Relaxed point defects in Sc3InN (Pm-3m)

Each is one defect in a periodic cell, named by the atoms that it adds and removes. Nearby atoms may have rearranged, and its site needn't be the most stable one. Unless it was free, the lattice is the bulk crystal's, which may come from another functional.

One N vacancy (In10N9Sc30, net moment 1.9 μB), relaxed in r2SCAN:
49
Lattice="8.9094 -4.4547 0 4.4547 8.9094 0 0 4.4547 8.9094" pbc="T T T"
In 0.003 0.007 0.004
In 4.45 0.006 0.004
In 8.915 -0.005 0.002
In 4.449 4.448 0.004
Sc 8.856 -2.228 2.226
Sc 6.682 0 2.227
Sc 4.508 2.228 2.229
N 6.694 2.226 2.227
Sc 8.908 2.233 2.228
N 11.138 2.239 2.226
Sc 2.227 4.507 2.227
Sc 6.689 4.456 2.226
Sc 11.13 4.454 2.229
Sc 4.455 6.682 2.227
N 6.681 6.67 2.229
Sc 8.911 6.676 2.227
N 11.124 6.684 2.227
Sc 6.682 8.857 2.228
In 4.449 0.005 4.453
In 8.914 -0.006 4.45
Sc 2.228 2.226 4.51
Sc 6.687 2.228 4.459
Sc 11.136 2.234 4.457
In 4.451 4.448 4.45
In 8.908 4.456 4.457
Sc 6.684 6.675 4.46
Sc 11.13 6.683 4.459
In 4.461 8.916 4.45
Sc 6.682 -0.001 6.681
Sc 4.459 2.226 6.688
N 6.682 2.227 6.682
Sc 8.905 2.228 6.676
Sc 2.227 4.455 6.682
Sc 6.682 4.455 6.683
Sc 11.137 4.458 6.675
N 2.228 6.682 6.669
Sc 4.458 6.681 6.675
N 6.682 6.681 6.682
Sc 8.909 6.682 6.682
N 11.137 6.683 6.682
Sc 6.682 8.906 6.689
Sc 4.451 11.137 6.69
N 6.681 11.136 6.695
Sc 6.677 2.226 8.905
Sc 2.227 6.683 8.854
Sc 6.689 6.681 8.905
Sc 11.135 6.689 8.905
In 8.911 8.909 8.907
Sc 6.682 11.13 8.907
